Relaxed point defects in Y2O3 (Ia-3)

Each is one defect in a periodic cell, named by the atoms that it adds and removes. Nearby atoms may have rearranged, and its site needn't be the most stable one. Unless it was free, the lattice is the bulk crystal's, which may come from another functional.

One O vacancy (O47Y32, charge +1, atomic moments summing to 0.5 μB), loosely relaxed in r2SCAN:
79
Lattice="0 0 -10.6102 0 10.6102 0 10.6102 0 0" pbc="T T T"
Y 7.946 2.301 -10.609
Y 0.002 5.319 -10.599
Y 7.954 7.609 -10.608
Y 2.661 8.287 -10.593
Y 5.315 10.603 -10.604
O 3.799 1.372 -9.58
O 6.804 3.925 -9.574
O 1.489 6.689 -9.562
O 9.122 9.236 -9.581
O 9.573 1.491 -9.234
O 1.041 3.804 -9.234
O 6.344 6.797 -9.233
O 4.258 9.12 -9.224
O 6.683 1.043 -9.125
O 3.921 4.262 -9.126
O 9.232 6.346 -9.114
O 1.372 9.582 -9.107
Y 5.31 2.664 -8.324
Y 10.605 7.949 -8.313
Y 2.311 5.311 -7.962
Y 7.613 5.304 -7.957
Y 2.996 10.605 -7.961
Y 8.287 10.606 -7.979
Y 0.002 2.649 -7.604
Y 5.304 7.952 -7.615
O 9.235 4.25 -6.792
O 3.923 6.35 -6.792
O 6.679 9.569 -6.797
O 1.388 1.048 -6.713
O 4.276 1.505 -6.7
O 6.344 3.807 -6.687
O 1.04 6.81 -6.682
O 9.565 9.111 -6.686
O 9.114 1.356 -6.352
O 1.505 3.932 -6.355
O 6.799 6.682 -6.35
O 3.805 9.236 -6.35
Y 2.735 2.352 -5.376
Y 10.565 10.536 -5.368
Y 7.952 2.988 -5.306
Y 0.004 5.31 -5.308
Y 5.318 5.317 -5.303
Y 2.658 7.619 -5.306
Y 7.935 8.289 -5.303
Y 5.303 10.596 -5.308
O 6.772 1.377 -4.266
O 3.824 3.94 -4.274
O 9.115 6.679 -4.261
O 1.49 9.29 -4.26
O 9.596 3.78 -3.923
O 4.262 6.806 -3.924
O 6.34 9.114 -3.927
O 3.856 1.069 -3.837
O 6.694 4.256 -3.812
O 1.378 6.368 -3.813
O 9.227 9.568 -3.824
Y 5.301 2.661 -2.995
Y 10.608 7.958 -2.989
Y 7.605 0.005 -2.658
Y 2.996 5.315 -2.654
Y 8.3 5.311 -2.658
Y 2.363 10.549 -2.615
Y 10.568 2.699 -2.258
Y 5.316 7.943 -2.302
O 9.228 1.053 -1.496
O 1.365 4.273 -1.49
O 6.69 6.341 -1.501
O 3.934 9.561 -1.493
O 6.336 1.491 -1.381
O 4.252 3.816 -1.385
O 9.566 6.801 -1.38
O 1.061 9.104 -1.367
O 1.492 1.384 -1.144
O 9.132 3.917 -1.046
O 3.813 6.683 -1.04
O 6.804 9.231 -1.047
Y 2.653 2.998 -0.01
Y 5.307 5.305 -0.004
Y 10.608 10.608 -0.008

One Y vacancy (O48Y31, charge -3), relaxed in r2SCAN:
79
Lattice="0 0 -10.6102 0 10.6102 0 10.6102 0 0" pbc="T T T"
Y 7.964 7.624 -10.595
Y 2.603 8.331 -10.576
O 3.807 1.388 -9.555
O 6.783 3.916 -9.589
O 1.49 6.643 -9.586
O 8.901 9.092 -9.366
O 1.057 3.808 -9.226
O 6.341 6.772 -9.225
O 4.337 9.132 -9.223
O 6.64 1.028 -9.122
O 9.363 1.712 -9.092
O 3.943 4.279 -9.1
O 9.222 6.278 -9.132
O 1.52 9.366 -8.902
Y 5.309 2.641 -8.319
Y 10.575 8.011 -8.33
Y 8.329 0.038 -8.011
Y 2.294 5.311 -7.974
Y 7.616 5.274 -7.979
Y 2.99 10.594 -7.966
Y 10.594 2.648 -7.623
Y 5.339 7.979 -7.617
O 1.387 1.058 -6.807
O 9.224 4.272 -6.771
O 3.937 6.351 -6.811
O 6.697 9.589 -6.784
O 4.277 1.513 -6.671
O 6.351 3.802 -6.676
O 1.024 6.785 -6.699
O 9.584 9.123 -6.642
O 6.81 6.676 -6.351
O 9.131 1.391 -6.278
O 1.511 3.944 -6.336
O 3.842 9.225 -6.341
Y 0.001 0.003 -5.307
Y 5.306 0.002 -5.308
Y 2.64 2.295 -5.304
Y 7.979 2.997 -5.272
Y 0.001 5.308 -5.308
Y 5.306 5.308 -5.307
Y 2.634 7.617 -5.34
Y 7.972 8.319 -5.31
O 6.77 1.389 -4.273
O 3.802 3.938 -4.264
O 9.101 6.671 -4.278
O 1.481 9.223 -4.337
O 1.028 1.492 -3.972
O 9.589 3.831 -3.916
O 4.262 6.812 -3.938
O 6.335 9.102 -3.943
O 3.916 1.025 -3.829
O 6.675 4.264 -3.803
O 1.389 6.342 -3.842
O 9.225 9.556 -3.807
Y 5.273 2.636 -2.997
Y 0.019 7.966 -2.991
Y 7.623 0.021 -2.648
Y 2.997 5.341 -2.635
Y 8.318 5.303 -2.641
Y 2.283 10.576 -2.604
Y 0.036 2.603 -2.283
Y 5.303 7.973 -2.295
O 9.092 1.247 -1.711
O 1.391 4.336 -1.483
O 6.67 6.336 -1.514
O 1.249 8.902 -1.522
O 3.972 9.587 -1.491
O 6.275 1.483 -1.392
O 4.271 3.842 -1.389
O 9.555 6.806 -1.388
O 1.712 1.523 -1.249
O 6.805 9.227 -1.059
O 9.123 3.972 -1.027
O 3.829 6.698 -1.025
Y 5.306 0.002 -0.002
Y 8.009 2.283 -0.04
Y 2.648 2.992 -0.019
Y 0.002 5.308 -0.003
Y 5.306 5.307 -0.002

One Y vacancy (O48Y31, charge -2, atomic moments summing to 0.8 μB), relaxed in r2SCAN:
79
Lattice="0 0 -10.6102 0 10.6102 0 10.6102 0 0" pbc="T T T"
Y 7.959 7.613 -10.604
Y 2.622 8.316 -10.583
O 3.803 1.387 -9.56
O 6.784 3.92 -9.585
O 1.491 6.645 -9.585
O 8.917 9.093 -9.365
O 1.051 3.804 -9.227
O 6.343 6.776 -9.228
O 4.322 9.131 -9.224
O 6.643 1.029 -9.12
O 9.364 1.692 -9.093
O 3.941 4.275 -9.101
O 9.224 6.291 -9.131
O 1.517 9.367 -8.921
Y 5.311 2.645 -8.313
Y 10.582 7.992 -8.316
Y 8.315 0.029 -7.992
Y 2.3 5.312 -7.969
Y 7.614 5.28 -7.973
Y 3 10.604 -7.96
Y 10.602 2.653 -7.613
Y 5.333 7.973 -7.615
O 1.386 1.053 -6.81
O 9.226 4.271 -6.777
O 3.935 6.352 -6.808
O 6.694 9.585 -6.786
O 4.273 1.511 -6.673
O 6.351 3.806 -6.679
O 1.029 6.786 -6.695
O 9.583 9.121 -6.644
O 6.807 6.678 -6.352
O 9.13 1.39 -6.292
O 1.509 3.941 -6.341
O 3.837 9.228 -6.343
Y 0.001 0.003 -5.307
Y 5.306 0.002 -5.307
Y 2.645 2.302 -5.302
Y 7.972 3 -5.28
Y 0.001 5.308 -5.308
Y 5.306 5.307 -5.308
Y 2.64 7.616 -5.333
Y 7.968 8.312 -5.312
O 6.776 1.387 -4.272
O 3.805 3.937 -4.264
O 9.102 6.673 -4.274
O 1.481 9.224 -4.322
O 1.029 1.494 -3.969
O 9.583 3.83 -3.92
O 4.262 6.809 -3.937
O 6.34 9.102 -3.942
O 3.92 1.031 -3.829
O 6.677 4.264 -3.807
O 1.386 6.343 -3.838
O 9.226 9.561 -3.803
Y 5.28 2.642 -3
Y 0.009 7.959 -3.001
Y 7.611 0.01 -2.654
Y 2.999 5.335 -2.641
Y 8.312 5.302 -2.645
Y 2.3 10.584 -2.623
Y 0.027 2.623 -2.299
Y 5.301 7.969 -2.303
O 9.094 1.246 -1.691
O 1.389 4.321 -1.484
O 6.672 6.341 -1.511
O 1.246 8.922 -1.518
O 3.97 9.585 -1.493
O 6.292 1.485 -1.39
O 4.27 3.838 -1.387
O 9.559 6.81 -1.387
O 1.692 1.52 -1.247
O 6.808 9.226 -1.053
O 9.12 3.969 -1.028
O 3.829 6.695 -1.029
Y 5.306 0.003 -0.002
Y 7.991 2.298 -0.028
Y 2.654 3.003 -0.008
Y 0.002 5.307 -0.003
Y 5.306 5.307 -0.002

One interstitial O atom (O49Y32, charge -1, atomic moments summing to 0.9 μB), loosely relaxed in r2SCAN:
81
Lattice="0 0 -10.6102 0 10.6102 0 10.6102 0 0" pbc="T T T"
Y 0.106 0.108 -10.465
Y 2.605 2.961 -10.525
O 3.985 1.411 -9.668
O 6.789 3.937 -9.582
O 1.492 6.681 -9.593
O 9.132 9.252 -9.547
O 4.273 9.13 -9.263
O 9.399 1.535 -9.212
O 0.976 3.965 -9.233
O 6.334 6.813 -9.243
O 6.678 1.018 -9.129
O 1.419 1.413 -9.067
O 3.913 4.261 -9.098
O 9.208 6.358 -9.139
O 1.41 9.416 -9.073
Y 5.329 2.647 -8.328
Y 10.597 7.939 -8.3
Y 2.99 0.069 -8.067
Y 8.281 0.003 -7.962
Y 2.289 5.323 -7.968
Y 7.613 5.306 -7.968
Y 0.059 2.604 -7.694
Y 5.28 7.974 -7.623
O 9.225 4.287 -6.805
O 3.921 6.356 -6.803
O 6.669 9.561 -6.803
O 1.391 0.961 -6.693
O 4.253 1.512 -6.714
O 6.356 3.813 -6.692
O 1.038 6.788 -6.676
O 9.554 9.101 -6.671
O 9.134 1.371 -6.351
O 1.51 3.904 -6.366
O 6.786 6.683 -6.354
O 3.804 9.237 -6.352
Y 2.655 2.296 -5.303
Y 7.977 2.997 -5.335
Y 0.003 5.282 -5.32
Y 5.296 5.297 -5.321
Y 2.649 7.619 -5.313
Y 7.947 8.292 -5.311
Y 5.291 10.609 -5.328
Y 10.582 10.593 -5.284
O 6.807 1.377 -4.284
O 3.809 3.92 -4.266
O 9.119 6.678 -4.274
O 1.484 9.218 -4.253
O 1.033 1.491 -3.935
O 9.564 3.806 -3.937
O 4.263 6.791 -3.936
O 6.342 9.118 -3.94
O 3.93 1.038 -3.826
O 6.68 4.265 -3.825
O 1.378 6.339 -3.803
O 9.224 9.546 -3.803
Y 5.304 2.649 -3.004
Y 0.007 7.963 -2.982
Y 7.637 0.007 -2.657
Y 8.295 5.308 -2.667
Y 2.304 10.601 -2.658
Y 2.994 5.281 -2.64
Y 10.608 2.653 -2.315
Y 5.306 7.95 -2.324
O 9.258 1.054 -1.475
O 1.371 4.261 -1.49
O 6.677 6.341 -1.499
O 3.936 9.552 -1.522
O 6.363 1.481 -1.417
O 4.264 3.798 -1.375
O 9.542 6.822 -1.397
O 1.054 9.141 -1.358
O 1.525 1.406 -1.125
O 9.106 3.941 -1.065
O 3.81 6.673 -1.055
O 6.826 9.219 -1.083
Y 7.941 2.314 -0.025
Y 5.286 5.297 -0.005
Y 10.602 5.337 -0.029
Y 7.962 7.634 -0.002
Y 2.648 8.287 -0.01
Y 5.34 10.595 -0.03

One interstitial Y atom (O48Y33, charge +2, atomic moments summing to 0.7 μB), loosely relaxed in r2SCAN:
81
Lattice="0 0 -10.6102 0 10.6102 0 10.6102 0 0" pbc="T T T"
Y 5.288 0 -10.604
O 6.801 3.929 -9.562
O 3.586 1.388 -9.53
O 1.511 6.653 -9.546
O 9.039 9.17 -9.49
Y 1.213 1.215 -9.402
O 9.629 1.461 -9.247
O 1.086 3.588 -9.228
O 3.943 4.294 -9.179
O 6.377 6.813 -9.235
O 4.274 9.105 -9.186
O 1.367 9.631 -9.157
O 6.652 1.07 -9.103
O 9.259 6.305 -9.113
Y 5.296 2.677 -8.286
Y 10.601 7.934 -8.291
Y 7.591 5.33 -7.96
Y 8.291 0.006 -7.941
Y 2.33 5.297 -7.939
Y 3.188 10.446 -7.773
Y 5.366 7.916 -7.592
Y 10.447 2.845 -7.426
O 1.388 1.087 -7.029
O 3.93 6.323 -6.811
O 6.7 9.577 -6.789
O 4.293 1.435 -6.673
O 6.323 3.804 -6.686
O 9.158 4.375 -6.7
O 1.054 6.802 -6.687
O 9.589 9.139 -6.696
O 9.108 1.431 -6.339
O 1.437 3.944 -6.322
O 6.808 6.686 -6.341
O 3.914 9.158 -6.243
Y 0 0.011 -5.327
Y 2.678 2.33 -5.32
Y 5.316 5.316 -5.299
Y 2.655 7.591 -5.285
Y 7.972 8.31 -5.311
Y 7.915 3.024 -5.248
Y 10.605 5.37 -5.245
Y 5.368 10.604 -5.246
O 3.804 3.93 -4.293
O 1.502 9.259 -4.311
O 6.812 1.381 -4.24
O 9.104 6.707 -4.237
O 1.071 1.513 -3.964
O 9.577 3.827 -3.914
O 4.274 6.81 -3.93
O 6.377 9.103 -3.91
O 9.246 9.622 -3.883
O 3.929 1.054 -3.813
O 6.686 4.275 -3.807
O 1.381 6.377 -3.803
Y 5.33 2.656 -3.025
Y 10.573 7.974 -3.015
Y 3.025 5.368 -2.699
Y 2.325 10.601 -2.682
Y 8.31 5.304 -2.643
Y 7.599 10.573 -2.643
Y 0.005 2.674 -2.324
Y 5.304 7.974 -2.305
O 9.168 1.126 -1.577
O 4.376 3.915 -1.458
O 1.43 4.276 -1.511
O 6.706 6.378 -1.513
O 3.919 9.59 -1.476
O 6.303 1.502 -1.358
O 9.622 6.733 -1.369
O 1.125 9.04 -1.446
O 1.46 1.369 -0.986
O 9.139 3.92 -1.025
O 3.828 6.702 -1.037
O 6.732 9.247 -0.993
Y 10.189 10.191 -0.426
Y 2.845 3.19 -0.17
Y 7.932 2.325 -0.015
Y 0.011 5.289 -0.007
Y 5.37 5.37 -0.011
Y 7.974 7.601 -0.043
Y 2.673 8.292 0

O in place of one Y atom (O49Y31, charge +1, atomic moments summing to 1.7 μB), loosely relaxed in r2SCAN:
80
Lattice="0 0 -10.6102 0 10.6102 0 10.6102 0 0" pbc="T T T"
Y 5.302 5.317 -10.596
Y 7.953 7.622 -10.607
Y 5.326 10.58 -10.573
O 3.928 1.458 -9.747
O 6.782 3.928 -9.58
O 9.227 9.221 -9.558
O 1.472 6.791 -9.531
O 9.573 1.517 -9.271
O 1.03 3.865 -9.262
O 4.361 8.976 -9.331
O 6.357 6.805 -9.22
O 6.73 1.03 -9.114
O 3.905 4.268 -9.127
O 9.229 6.335 -9.098
O 1.392 9.856 -8.831
Y 5.285 2.611 -8.323
Y 10.546 7.867 -8.233
Y 8.345 0.001 -7.96
Y 2.316 5.305 -7.961
Y 7.574 5.306 -7.96
O 2.183 10.57 -7.923
Y 10.54 2.747 -7.694
Y 5.281 7.997 -7.586
O 1.396 0.773 -7.098
O 9.229 4.281 -6.82
O 3.907 6.335 -6.792
O 6.732 9.578 -6.811
O 6.36 3.812 -6.701
O 1.03 6.748 -6.661
O 9.578 9.097 -6.653
O 4.36 1.64 -6.587
O 9.229 1.392 -6.363
O 1.471 3.817 -6.398
O 6.784 6.685 -6.341
O 3.934 9.144 -6.165
Y 5.323 0.033 -5.355
Y 2.733 2.325 -5.294
Y 7.952 2.989 -5.318
Y 0.005 5.28 -5.28
Y 5.303 5.294 -5.322
Y 2.648 7.589 -5.284
Y 7.936 8.278 -5.294
Y 10.555 10.54 -5.223
O 6.831 1.385 -4.265
O 3.798 3.918 -4.268
O 9.137 6.677 -4.255
O 1.482 9.217 -4.229
O 1.056 1.483 -4.017
O 9.555 3.806 -3.941
O 4.267 6.776 -3.919
O 6.362 9.127 -3.931
O 3.944 1.051 -3.796
O 6.683 4.259 -3.825
O 1.374 6.333 -3.792
O 9.24 9.556 -3.786
Y 5.322 2.648 -2.981
Y 0.006 7.936 -2.962
Y 2.347 0.003 -2.654
Y 7.593 0.001 -2.657
Y 3.013 5.302 -2.655
Y 8.284 5.306 -2.656
Y 0.01 2.678 -2.351
Y 5.326 7.961 -2.33
O 9.239 1.058 -1.525
O 1.372 4.28 -1.514
O 6.682 6.349 -1.485
O 3.943 9.557 -1.513
O 6.36 1.485 -1.381
O 4.267 3.832 -1.387
O 9.555 6.806 -1.37
O 1.057 9.125 -1.29
O 1.478 1.393 -1.078
O 9.135 3.933 -1.056
O 3.797 6.693 -1.041
O 6.832 9.227 -1.048
Y 10.552 0.073 -0.088
Y 7.932 2.336 -0.015
Y 2.644 3.02 -0.027
Y -0.001 5.331 -0.029
Y 2.732 8.286 -0.018

O in place of one Y atom (O49Y31, charge -1), loosely relaxed in r2SCAN:
80
Lattice="0 0 -10.6102 0 10.6102 0 10.6102 0 0" pbc="T T T"
Y 5.3 5.333 -10.587
Y 7.944 7.626 -10.597
Y 2.74 8.32 -10.587
Y 5.286 10.592 -10.542
O 4.001 1.544 -9.831
O 6.786 3.93 -9.588
O 9.172 9.235 -9.573
O 1.488 6.766 -9.543
O 4.393 8.931 -9.365
O 9.559 1.531 -9.269
O 1.024 3.848 -9.258
O 6.39 6.778 -9.216
O 6.732 1.033 -9.106
O 3.903 4.304 -9.125
O 9.257 6.35 -9.105
O 1.292 9.797 -8.922
Y 5.251 2.594 -8.329
Y 10.585 7.923 -8.253
Y 8.337 0.005 -7.963
Y 2.303 5.308 -7.965
Y 7.589 5.311 -7.964
Y 10.58 2.696 -7.682
O 2.017 10.309 -7.735
Y 5.258 8.022 -7.588
O 1.268 0.789 -7.073
O 9.255 4.272 -6.826
O 3.903 6.309 -6.801
O 6.739 9.59 -6.817
O 6.391 3.843 -6.709
O 1.027 6.763 -6.672
O 9.567 9.093 -6.662
O 4.397 1.683 -6.548
O 9.177 1.389 -6.354
O 1.486 3.839 -6.389
O 6.792 6.689 -6.336
O 4.044 9.053 -6.052
Y 5.299 0.028 -5.371
Y 2.745 2.303 -5.333
Y 7.948 2.996 -5.327
Y 0.012 5.286 -5.295
Y 5.304 5.289 -5.334
Y 2.687 7.614 -5.295
Y 7.93 8.295 -5.298
Y 10.589 10.552 -5.267
O 6.839 1.394 -4.255
O 3.79 3.912 -4.272
O 9.135 6.68 -4.259
O 1.481 9.219 -4.228
O 1.045 1.49 -4.012
O 9.557 3.815 -3.942
O 4.281 6.754 -3.907
O 6.387 9.126 -3.912
O 3.931 1.055 -3.783
O 6.686 4.266 -3.823
O 1.373 6.333 -3.795
O 9.251 9.558 -3.796
Y 5.325 2.644 -2.989
Y 0.015 7.946 -2.971
Y 2.327 0.005 -2.658
Y 7.599 0.004 -2.656
Y 3.021 5.312 -2.655
Y 8.29 5.31 -2.658
Y 0.008 2.674 -2.344
Y 5.316 7.977 -2.324
O 9.247 1.061 -1.517
O 1.369 4.284 -1.527
O 6.683 6.355 -1.493
O 3.926 9.569 -1.524
O 6.376 1.49 -1.395
O 4.282 3.86 -1.406
O 9.555 6.808 -1.376
O 1.04 9.134 -1.301
O 1.477 1.404 -1.092
O 9.13 3.941 -1.056
O 6.831 9.226 -1.056
O 3.79 6.706 -1.039
Y 10.58 0.073 -0.055
Y 7.922 2.329 -0.018
Y 2.686 3.006 -0.022
Y 0.012 5.332 -0.025

O in place of one Y atom (O49Y31, charge -3), loosely relaxed in r2SCAN:
80
Lattice="0 0 -10.6102 0 10.6102 0 10.6102 0 0" pbc="T T T"
Y 2.624 8.34 -10.579
O 3.826 1.39 -9.565
O 6.795 3.916 -9.609
O 1.509 6.654 -9.586
O 9.162 9.282 -9.621
O 1.08 3.825 -9.238
O 9.247 6.289 -9.176
O 6.285 6.697 -9.249
O 4.353 9.149 -9.233
O 6.662 1.059 -9.123
O 9.375 1.757 -9.086
O 3.95 4.27 -9.114
O 1.531 9.357 -8.891
O 7.985 8.738 -8.826
Y 5.321 2.653 -8.323
Y 10.608 7.985 -8.306
Y 8.329 0.129 -7.96
Y 2.335 5.327 -7.986
Y 7.63 5.295 -8.009
Y 3.007 10.604 -7.97
Y 5.422 8.031 -7.651
Y 0.01 2.684 -7.631
O 1.409 1.088 -6.816
O 9.246 4.302 -6.782
O 3.978 6.39 -6.84
O 4.289 1.531 -6.67
O 6.372 3.827 -6.694
O 1.055 6.801 -6.71
O 9.635 9.175 -6.666
O 6.706 9.682 -6.697
O 6.846 6.711 -6.373
O 3.872 9.243 -6.358
O 9.152 1.426 -6.266
O 1.538 3.971 -6.347
Y 2.671 7.641 -5.361
Y 0.037 0.029 -5.312
Y 5.305 0.021 -5.282
Y 2.664 2.324 -5.309
Y 7.989 3.029 -5.282
Y 0.023 5.329 -5.317
Y 5.332 5.343 -5.333
Y 7.996 8.361 -5.33
O 6.79 1.415 -4.271
O 3.833 3.967 -4.286
O 9.127 6.697 -4.302
O 1.515 9.246 -4.344
O 1.054 1.518 -3.976
O 4.281 6.833 -3.955
O 9.61 3.852 -3.932
O 1.413 6.363 -3.861
O 6.356 9.115 -3.932
O 3.922 1.064 -3.812
O 6.695 4.292 -3.82
O 9.253 9.579 -3.823
Y 5.296 2.657 -3.006
Y 0.045 7.984 -3.007
Y 7.644 0.035 -2.655
Y 8.347 5.316 -2.673
Y 3.011 5.352 -2.656
Y 2.301 10.594 -2.599
Y 0.051 2.615 -2.294
Y 5.307 7.987 -2.31
O 9.112 1.26 -1.715
O 1.409 4.339 -1.505
O 6.683 6.336 -1.528
O 1.267 8.913 -1.525
O 3.993 9.601 -1.493
O 6.295 1.491 -1.396
O 4.264 3.834 -1.412
O 9.577 6.808 -1.423
O 1.699 1.52 -1.239
O 6.827 9.223 -1.075
O 9.139 3.99 -1.046
O 3.836 6.704 -1.043
Y 7.929 7.567 -0.057
Y 5.343 0.005 0.001
Y 8.03 2.303 -0.048
Y 2.656 2.988 -0.031
Y 0.03 5.321 -0.026
Y 5.298 5.285 -0.02

O in place of one Y atom (O49Y31, charge -5), loosely relaxed in r2SCAN:
80
Lattice="0 0 -10.6102 0 10.6102 0 10.6102 0 0" pbc="T T T"
Y 0.043 0.007 -10.564
Y 7.892 2.303 -10.597
Y 2.635 2.958 -10.593
Y 5.224 5.288 -10.604
Y 10.522 5.326 -10.6
Y 2.57 8.322 -10.588
Y 7.748 7.749 -10.42
Y 5.334 10.43 -10.364
O 3.986 1.508 -9.8
O 9.247 9.208 -9.679
O 6.748 3.929 -9.599
O 1.43 6.628 -9.586
O 4.134 8.884 -9.324
O 9.529 1.479 -9.241
O 0.966 3.797 -9.231
O 6.196 6.583 -9.167
O 1.281 9.476 -9.223
O 6.69 1.211 -9.051
O 3.834 4.278 -9.118
O 9.154 6.357 -9.094
O 6.727 9.162 -9.092
Y 5.194 2.612 -8.31
Y 0.008 8.002 -8.342
Y 8.156 10.477 -8.073
Y 2.247 5.31 -7.956
Y 7.527 5.299 -7.956
Y 5.341 8.142 -7.692
Y 10.544 2.61 -7.599
O 9.188 4.277 -6.778
O 3.854 6.285 -6.79
O 1.23 1.163 -6.698
O 6.331 3.868 -6.679
O 0.988 6.799 -6.686
O 9.522 9.09 -6.705
O 6.72 9.726 -6.56
O 4.366 1.725 -6.506
O 9.024 1.394 -6.324
O 1.44 3.969 -6.329
O 6.772 6.724 -6.329
O 3.993 9.081 -6.112
Y 10.573 0.02 -5.374
Y 2.6 2.278 -5.37
Y 5.212 0.046 -5.315
Y 7.89 3 -5.311
Y 5.242 5.327 -5.334
Y 10.555 5.327 -5.311
Y 2.652 7.634 -5.346
Y 7.886 8.358 -5.278
O 3.75 3.942 -4.259
O 1.442 9.234 -4.285
O 6.758 1.431 -4.204
O 9.058 6.693 -4.249
O 0.969 1.484 -3.893
O 9.508 3.833 -3.915
O 4.209 6.778 -3.917
O 6.3 9.13 -3.887
O 3.853 1.079 -3.758
O 6.624 4.294 -3.785
O 1.314 6.352 -3.805
O 9.187 9.585 -3.81
Y 5.249 2.646 -2.97
Y 10.552 7.982 -2.999
Y 2.264 0.001 -2.652
Y 2.936 5.3 -2.663
Y 7.554 0.022 -2.64
Y 8.245 5.354 -2.612
Y 10.558 2.651 -2.304
Y 5.238 7.979 -2.309
O 9.201 1.062 -1.502
O 1.299 4.28 -1.501
O 6.616 6.36 -1.453
O 0.982 9.162 -1.452
O 3.873 9.547 -1.507
O 6.342 1.501 -1.369
O 4.18 3.815 -1.404
O 9.541 6.8 -1.387
O 6.757 9.217 -1.178
O 1.463 1.409 -1.075
O 3.732 6.652 -1.072
O 9.048 3.941 -1.041

O in place of one Y atom (O49Y31, charge +2, atomic moments summing to 2.5 μB), loosely relaxed in r2SCAN:
80
Lattice="0 0 -10.6102 0 10.6102 0 10.6102 0 0" pbc="T T T"
O 3.919 1.441 -9.726
O 6.79 3.954 -9.593
O 9.233 9.228 -9.557
O 1.463 6.798 -9.532
O 9.573 1.52 -9.267
O 1.026 3.869 -9.257
O 4.408 8.937 -9.325
O 6.303 6.857 -9.225
O 6.74 1.043 -9.144
O 3.909 4.286 -9.146
O 9.193 6.334 -9.097
O 1.43 9.852 -8.826
Y 5.305 2.641 -8.422
Y 10.531 7.859 -8.232
Y 8.334 -0.001 -7.962
Y 2.315 5.304 -7.961
Y 7.568 5.308 -7.96
O 2.212 10.561 -7.922
Y 10.532 2.752 -7.693
Y 5.304 7.971 -7.502
O 1.448 0.779 -7.106
O 9.191 4.276 -6.826
O 3.908 6.325 -6.775
O 6.739 9.568 -6.779
O 6.304 3.752 -6.697
O 1.028 6.744 -6.666
O 9.58 9.098 -6.655
O 4.422 1.688 -6.589
O 9.234 1.385 -6.366
O 1.462 3.812 -6.391
O 6.789 6.657 -6.325
O 3.925 9.161 -6.182
Y 2.694 2.346 -5.253
Y 7.955 2.968 -5.306
Y 5.286 5.285 -5.298
Y 10.606 5.284 -5.283
Y 2.649 7.603 -5.284
Y 7.961 8.269 -5.286
Y 5.337 10.572 -5.292
Y 10.556 10.534 -5.224
O 6.826 1.368 -4.264
O 3.784 3.91 -4.259
O 9.139 6.673 -4.247
O 1.479 9.221 -4.222
O 1.057 1.492 -4.019
O 9.55 3.8 -3.946
O 4.27 6.772 -3.914
O 6.38 9.107 -3.919
O 3.938 1.055 -3.807
O 6.681 4.25 -3.829
O 1.37 6.329 -3.802
O 9.247 9.549 -3.788
Y 5.326 2.65 -2.983
Y 0.013 7.928 -2.961
Y 2.338 -0.001 -2.656
Y 7.614 0.002 -2.656
Y 2.997 5.306 -2.653
Y 8.279 5.304 -2.655
Y 0.008 2.683 -2.349
Y 5.321 7.961 -2.328
O 9.245 1.061 -1.523
O 1.371 4.276 -1.51
O 6.68 6.362 -1.485
O 3.937 9.558 -1.502
O 6.375 1.5 -1.392
O 4.267 3.834 -1.395
O 9.547 6.813 -1.366
O 1.054 9.122 -1.288
O 1.48 1.391 -1.091
O 9.14 3.94 -1.062
O 6.826 9.242 -1.05
O 3.786 6.7 -1.046
Y 10.556 0.084 -0.083
Y 2.693 8.267 -0.059
Y 5.336 0.035 -0.015
Y 7.957 2.343 -0.031
Y 2.648 3.004 -0.02
Y -0.001 5.33 -0.032
Y 5.288 5.324 -0.014
Y 7.953 7.644 -0.002

O in place of one Y atom (O49Y31, charge -2, atomic moments summing to 0.9 μB), loosely relaxed in r2SCAN:
80
Lattice="0 0 -10.6102 0 10.6102 0 10.6102 0 0" pbc="T T T"
Y 5.315 5.321 -10.591
Y 7.953 7.627 -10.595
Y 5.285 10.595 -10.561
O 4.007 1.543 -9.828
O 6.802 3.931 -9.581
O 1.507 6.739 -9.557
O 9.157 9.244 -9.57
O 4.418 8.904 -9.408
O 9.582 1.51 -9.257
O 1.035 3.849 -9.243
O 6.4 6.773 -9.218
O 1.391 9.61 -9.157
O 6.726 1.034 -9.121
O 3.915 4.309 -9.119
O 9.263 6.357 -9.1
Y 5.259 2.599 -8.325
Y 0.003 7.955 -8.258
Y 8.315 0.014 -7.959
Y 2.301 5.313 -7.954
Y 7.604 5.32 -7.95
O 1.795 9.64 -7.813
Y 0.01 2.668 -7.618
Y 5.258 8.028 -7.594
O 9.249 4.286 -6.788
O 3.907 6.327 -6.811
O 6.719 9.595 -6.824
O 1.28 1.152 -6.732
O 6.391 3.863 -6.71
O 1.017 6.776 -6.672
O 9.546 9.109 -6.68
O 4.44 1.71 -6.535
O 9.085 1.388 -6.361
O 1.507 3.952 -6.344
O 6.793 6.704 -6.336
O 4.039 9.06 -6.065
Y 5.286 0.041 -5.374
Y 2.68 2.268 -5.382
Y 0.044 0.006 -5.346
Y 7.942 3.01 -5.324
Y 0.012 5.304 -5.294
Y 5.29 5.293 -5.337
Y 2.675 7.627 -5.305
Y 7.942 8.322 -5.305
O 3.799 3.926 -4.269
O 9.12 6.698 -4.253
O 6.821 1.408 -4.248
O 1.488 9.232 -4.239
O 1.037 1.488 -3.904
O 9.558 3.82 -3.925
O 4.279 6.768 -3.915
O 6.387 9.139 -3.918
O 3.921 1.05 -3.789
O 6.68 4.282 -3.818
O 1.371 6.356 -3.786
O 9.249 9.581 -3.805
Y 5.302 2.65 -3.004
Y 0.003 7.978 -2.992
Y 2.314 0.017 -2.66
Y 7.606 0.016 -2.673
Y 3.018 5.299 -2.676
Y 8.3 5.315 -2.657
Y 0.013 2.677 -2.325
Y 5.334 7.973 -2.339
O 9.241 1.062 -1.505
O 1.373 4.288 -1.513
O 6.696 6.356 -1.491
O 3.939 9.559 -1.544
O 6.379 1.503 -1.396
O 4.28 3.854 -1.399
O 9.565 6.816 -1.374
O 1.044 9.136 -1.327
O 3.823 6.681 -1.068
O 6.845 9.231 -1.067
O 1.474 1.402 -1.049
O 9.123 3.948 -1.04
Y 10.564 0.065 -0.07
Y 7.93 2.324 -0.007
Y 2.683 3.009 -0.004
Y 0.014 5.333 -0.004
Y 2.76 8.283 -0.029
